Relaxed crystal structures

CaCuBi (P63mc), relaxed in r2SCAN:
{"group": "P6_3mc", "cell": {"a": 4.554, "c": 8.269}, "sites": [["Ca", "2a", 0, 0, 0], ["Cu", "2b", "1/3", "2/3", 0.2315], ["Bi", "2b", "1/3", "2/3", 0.7552]]}

CaCuBi (P63mc), relaxed in PBE:
{"group": "P6_3mc", "cell": {"a": 4.657, "c": 7.805}, "sites": [["Ca", "2a", 0, 0, 0], ["Cu", "2b", "1/3", "2/3", 0.1868], ["Bi", "2b", "1/3", "2/3", 0.7703]]}

ThCuTl (P63mc), relaxed in r2SCAN:
{"group": "P6_3mc", "cell": {"a": 4.655, "c": 7.599}, "sites": [["Th", "2a", 0, 0, 0], ["Cu", "2b", "1/3", "2/3", 0.1791], ["Tl", "2b", "1/3", "2/3", 0.7682]]}
